Relaxed structures from a DFT study of these cases:
- solid Ti(C13H28N3)(C5H5)2 (C13H28N3 has SMILES CC(C)N=C([N-]C(C)C)N(C(C)C)C(C)C); molecular crystal, 4 formula units per primitive cell
- gaseous Ti(C13H28N3)(C5H5)2 (C13H28N3 has SMILES CC(C)N=C([N-]C(C)C)N(C(C)C)C(C)C); 4 formula units per primitive cell

They can include metastable forms, forms that only their symmetry keeps from distorting, and reference structures, such as a clean host or a free molecule. Many lattices were held, and may come from another functional.

The crystal (Ti(C13H28N3)(C5H5)2, net moment 4 μB), relaxed in rev-vdW-DF2 with the lattice free:
{"group": "P2_1/c", "cell": {"a": 8.855, "b": 28.813, "c": 10.091, "beta": 124.03}, "sites": [["C", "4e", 0.0747, 0.1742, 0.7121], ["C", "4e", 0.0971, 0.6929, 0.4196], ["C", "4e", 0.1386, 0.5746, 0.6665], ["C", "4e", 0.1707, 0.0474, 0.6885], ["C", "4e", 0.1851, 0.1688, 0.6383], ["C", "4e", 0.1853, 0.6874, 0.587], ["C", "4e", 0.198, 0.2164, 0.577], ["C", "4e", 0.2018, 0.725, 0.3953], ["C", "4e", 0.2165, 0.0448, 0.5636], ["C", "4e", 0.2273, 0.0762, 0.2912], ["C", "4e", 0.2465, 0.5267, 0.527], ["C", "4e", 0.2744, 0.6176, 0.2679], ["C", "4e", 0.3047, 0.5603, 0.6652], ["C", "4e", 0.3072, 0.5021, 0.0772], ["C", "4e", 0.3256, 0.6632, 0.2533], ["C", "4e", 0.345, 0.7149, 0.6654], ["C", "4e", 0.3571, 0.7382, 0.547], ["C", "4e", 0.3824, 0.0878, 0.463], ["C", "4e", 0.4151, 0.1248, 0.0558], ["C", "4e", 0.4264, 0.1108, 0.7192], ["C", "4e", 0.4364, 0.594, 0.3852], ["C", "4e", 0.4599, 0.1356, 0.4669], ["C", "4e", 0.4826, 0.1681, 0.1353], ["H", "4e", 0.0304, 0.1767, 0.1734], ["H", "4e", 0.0374, 0.5931, 0.5558], ["H", "4e", 0.051, 0.1406, 0.7493], ["H", "4e", 0.0591, 0.6898, 0.875], ["H", "4e", 0.0607, 0.2309, 0.4937], ["H", "4e", 0.0722, 0.5436, 0.676], ["H", "4e", 0.0846, 0.0775, 0.6693], ["H", "4e", 0.0857, 0.0455, 0.4443], ["H", "4e", 0.0971, 0.0158, 0.6822], ["H", "4e", 0.1109, 0.1451, 0.5341], ["H", "4e", 0.1109, 0.0999, 0.2497], ["H", "4e", 0.137, 0.6033, 0.1986], ["H", "4e", 0.1404, 0.6653, 0.6457], ["H", "4e", 0.1463, 0.1971, 0.8178], ["H", "4e", 0.1609, 0.5445, 0.4109], ["H", "4e", 0.1672, 0.7384, 0.281], ["H", "4e", 0.1681, 0.0024, 0.0307], ["H", "4e", 0.1779, 0.0403, 0.2774], ["H", "4e", 0.1795, 0.5971, 0.7697], ["H", "4e", 0.2087, 0.5305, 0.0443], ["H", "4e", 0.2351, 0.6894, 0.1684], ["H", "4e", 0.2672, 0.2143, 0.5143], ["H", "4e", 0.2726, 0.2411, 0.6773], ["H", "4e", 0.2744, 0.1169, 0.9627], ["H", "4e", 0.276, 0.0806, 0.2126], ["H", "4e", 0.2957, 0.0495, 0.8101], ["H", "4e", 0.3509, 0.162, 0.4139], ["H", "4e", 0.3537, 0.5042, 0.9965], ["H", "4e", 0.3656, 0.5119, 0.5342], ["H", "4e", 0.3967, 0.5411, 0.777], ["H", "4e", 0.4018, 0.1988, 0.1182], ["H", "4e", 0.4244, 0.5091, 0.1999], ["H", "4e", 0.4338, 0.6464, 0.9105], ["H", "4e", 0.4431, 0.7171, 0.7938], ["H", "4e", 0.4445, 0.5586, 0.4255], ["H", "4e", 0.4619, 0.7372, 0.0684], ["H", "4e", 0.48, 0.6347, 0.1034], ["H", "4e", 0.4929, 0.0622, 0.4997], ["N", "4e", 0.3194, 0.0863, 0.5709], ["N", "4e", 0.3639, 0.1484, 0.7511], ["N", "4e", 0.403, 0.6003, 0.661], ["Ti", "4e", 0.3867, 0.6581, 0.5135]]}

A free molecule (23 C, 38 H, 3 N and 1 Ti atoms, net moment 1 μB), relaxed in rev-vdW-DF2:
65
pbc="F F F"
H -0.553 2.728 1.177
H 0.677 3.466 2.23
H 0.472 1.698 2.202
H 3.721 2.489 0.37
H 3.035 1.613 1.762
H 3.058 3.396 1.742
H 1.675 -0.888 -1.897
H 2.721 -0.151 -3.138
H 1.007 0.312 -3.03
H 2.895 3.291 -1.723
H 1.562 2.774 -2.791
H 3.241 2.258 -3.123
H -0.886 1.066 -3.081
H -2.18 2.286 -3.062
H -2.558 0.587 -2.682
H -2.671 2.512 0.603
H -3.56 1.31 -0.367
H -3.291 2.958 -1.003
H 2.438 -2.583 -0.658
H 1.66 -3.276 0.792
H 3.374 -2.779 0.842
H 1.815 -0.062 2.823
H 3.117 -1.273 2.747
H 1.424 -1.8 2.916
H 1.444 3.477 -0.102
H 3.266 0.904 -1.045
H -0.802 2.501 -1.043
H 2.68 -0.394 0.494
H -3.207 -3.356 2.046
H -0.749 -2.885 3.03
H -4.342 -0.98 1.41
H -0.377 -0.201 3.037
H -2.58 0.957 2.059
H -0.864 -1.21 -2.594
H 0.447 -3.187 -1.344
H -3.481 -1.354 -1.887
H -1.311 -4.536 0.185
H -3.746 -3.413 -0.183
N 1.281 1.411 -0.451
N -0.974 0.534 -0.36
N 0.627 -0.785 0.429
C 0.46 2.606 1.58
C 2.916 2.499 1.119
C 1.894 0.041 -2.438
C 2.509 2.456 -2.325
C -1.803 1.379 -2.562
C -2.838 2.142 -0.419
C 2.382 -2.522 0.439
C 2.081 -1.057 2.439
C 1.518 2.535 0.48
C 2.288 1.181 -1.5
C -1.536 1.673 -1.077
C 1.961 -1.125 0.909
C 0.334 0.398 -0.122
C -2.752 -2.377 2.165
C -1.453 -2.133 2.681
C -3.353 -1.127 1.839
C -1.266 -0.721 2.701
C -2.433 -0.109 2.191
C -1.308 -1.94 -1.926
C -0.616 -2.984 -1.268
C -2.679 -2.002 -1.54
C -1.538 -3.689 -0.46
C -2.817 -3.092 -0.646
Ti -1.456 -1.444 0.411

A free molecule (23 C, 38 H, 3 N and 1 Ti atoms, net moment 1 μB), relaxed in rev-vdW-DF2:
65
pbc="F F F"
H -1.407 -0.428 2.603
H -1.598 -2.074 3.252
H -1.617 -1.801 1.493
H 1.702 -3.468 2.344
H 0.22 -3.635 1.368
H 0.146 -3.756 3.146
H 2.551 -0.338 -0.85
H 4.13 -0.526 -0.045
H 3.041 0.799 0.429
H 2.916 -1.645 3.29
H 3.074 0.08 2.864
H 4.311 -1.1 2.34
H -1.293 -3.067 -0.338
H -0.478 -4.004 -1.612
H -1.564 -2.664 -2.056
H 1.97 -1.432 -2.694
H 0.34 -1.533 -3.415
H 1.249 -3.022 -3.034
H -2.091 1.683 2.574
H -1.715 3.05 1.495
H -1.11 3.039 3.176
H 2.03 2.309 1.362
H 1.252 3.278 2.634
H 0.806 3.532 0.929
H 0.749 -1.386 3.403
H 2.666 -2.214 0.857
H 1.125 -2.45 -0.59
H 0.305 1.016 2.616
H -1.82 3.502 -3.181
H -0.333 4.038 -1.01
H -0.723 1.387 -4.466
H 1.711 2.252 -0.958
H 1.478 0.656 -3.099
H -2.808 -0.83 -3.07
H -2.713 -1.354 -0.413
H -3.356 1.788 -3.357
H -3.192 0.92 0.911
H -3.568 2.89 -0.893
N 1.034 -0.941 1.366
N 0.028 -0.69 -0.854
N -0.269 0.954 0.607
C -1.153 -1.482 2.439
C 0.629 -3.231 2.308
C 3.075 -0.254 0.11
C 3.233 -0.949 2.5
C -0.811 -2.994 -1.324
C 1.028 -2 -2.691
C -1.313 2.408 2.296
C 1.081 2.769 1.672
C 0.356 -1.722 2.42
C 2.478 -1.166 1.182
C 0.387 -2.031 -1.299
C -0.029 1.717 1.827
C 0.273 -0.247 0.383
C -0.928 2.962 -2.878
C -0.148 3.243 -1.729
C -0.346 1.855 -3.559
C 0.935 2.316 -1.713
C 0.814 1.475 -2.844
C -2.946 -0.113 -2.264
C -2.915 -0.39 -0.867
C -3.24 1.267 -2.411
C -3.175 0.809 -0.168
C -3.36 1.846 -1.115
Ti -1.101 1.099 -1.4

A free molecule (23 C, 38 H, 3 N and 1 Ti atoms, net moment 1 μB), relaxed in rev-vdW-DF2:
65
pbc="F F F"
H -0.048 -2.879 1.066
H -1.633 -3.548 1.527
H -1.325 -1.801 1.685
H -3.603 -2.257 -1.358
H -3.56 -1.64 0.314
H -3.603 -3.394 0.004
H -1.442 0.947 -2.54
H -0.949 0.2 -4.08
H 0.235 0.388 -2.762
H -0.699 -3.322 -2.897
H 0.623 -2.17 -3.22
H -0.769 -2.276 -4.328
H -2.842 -0.16 1.934
H -4.073 0.997 1.368
H -2.647 1.586 2.259
H -2.052 2.641 -1.3
H -2.009 3.185 0.396
H -3.551 2.684 -0.345
H 2.1 -2.579 1.348
H 3.382 -1.404 0.962
H 3.326 -2.975 0.122
H 2.221 -0.645 -2.548
H 3.294 -2.008 -2.139
H 3.545 -0.421 -1.371
H -1.372 -3.398 -0.932
H -2.29 -1.35 -2.689
H -2.692 0.338 -0.55
H 1.164 -2.321 -0.962
H 3.956 2.322 0.359
H 2.465 1.48 -1.727
H 2.454 4.084 1.765
H 0.063 2.638 -1.573
H 0.041 4.266 0.595
H 0.045 2.867 3.598
H -1.003 0.417 3.173
H 2.735 2.645 3.367
H 0.991 -1.272 2.616
H 3.326 0.101 2.735
N -1.032 -1.338 -1.02
N -0.827 0.707 0.295
N 1.035 -0.437 -0.089
C -1.129 -2.687 1.062
C -3.194 -2.435 -0.352
C -0.818 0.162 -2.988
C -0.467 -2.313 -3.269
C -2.991 0.847 1.517
C -2.472 2.468 -0.3
C 2.708 -2.161 0.533
C 2.777 -1.125 -1.729
C -1.657 -2.493 -0.358
C -1.208 -1.223 -2.476
C -2.244 1.031 0.187
C 1.85 -1.542 -0.577
C -0.287 -0.372 -0.283
C 2.932 2.617 0.138
C 2.154 2.185 -0.965
C 2.137 3.533 0.885
C 0.883 2.797 -0.883
C 0.862 3.633 0.27
C 0.599 1.963 3.355
C 0.05 0.673 3.144
C 2.013 1.849 3.219
C 1.105 -0.219 2.849
C 2.329 0.506 2.887
Ti 1.088 1.411 1.076
